Relaxed crystal structures

YSc2Mg2 (Cmcm), relaxed in r2SCAN:
{"group": "Cmcm", "cell": {"a": 3.543, "b": 26.965, "c": 5.315}, "sites": [["Y", "4c", 0, 0.1541, 0.25], ["Sc", "4c", 0, 0.7633, 0.25], ["Sc", "4c", 0, 0.9552, 0.25], ["Mg", "4c", 0, 0.3604, 0.25], ["Mg", "4c", 0, 0.5505, 0.25]]}

YSc2Mg2 (I4/mmm), relaxed in r2SCAN:
{"group": "I4/mmm", "cell": {"a": 3.599, "c": 19.686}, "sites": [["Y", "2a", 0, 0, 0], ["Sc", "4e", 0, 0, 0.1996], ["Mg", "4e", 0, 0, 0.3925]]}

YSc2Mg2 (I4/mmm), relaxed in PBEsol:
{"group": "I4/mmm", "cell": {"a": 3.475, "c": 20.301}, "sites": [["Y", "2a", 0, 0, 0], ["Sc", "4e", 0, 0, 0.2005], ["Mg", "4e", 0, 0, 0.3931]]}

YSc2Mg2 (Cmcm), relaxed in PBEsol:
{"group": "Cmcm", "cell": {"a": 3.508, "b": 26.716, "c": 5.207}, "sites": [["Y", "4c", 0, 0.1542, 0.25], ["Sc", "4c", 0, 0.7626, 0.25], ["Sc", "4c", 0, 0.9558, 0.25], ["Mg", "4c", 0, 0.3606, 0.25], ["Mg", "4c", 0, 0.551, 0.25]]}

Y2ScS3 (P-3m1), relaxed in r2SCAN:
{"group": "P-3m1", "cell": {"a": 3.835, "c": 9.396}, "sites": [["Y", "2d", "1/3", "2/3", 0.3262], ["Sc", "1a", 0, 0, 0], ["S", "1b", 0, 0, 0.5], ["S", "2d", "1/3", "2/3", 0.8473]]}

Y2ScS3 (P-3m1), relaxed in PBEsol:
{"group": "P-3m1", "cell": {"a": 3.789, "c": 9.282}, "sites": [["Y", "2d", "1/3", "2/3", 0.326], ["Sc", "1a", 0, 0, 0], ["S", "1b", 0, 0, 0.5], ["S", "2d", "1/3", "2/3", 0.8481]]}

YScAl (Cmcm), relaxed in r2SCAN:
{"group": "Cmcm", "cell": {"a": 3.611, "b": 15.697, "c": 5.09}, "sites": [["Y", "4c", 0, 0.0774, 0.25], ["Sc", "4c", 0, 0.7665, 0.25], ["Al", "4c", 0, 0.41, 0.25]]}
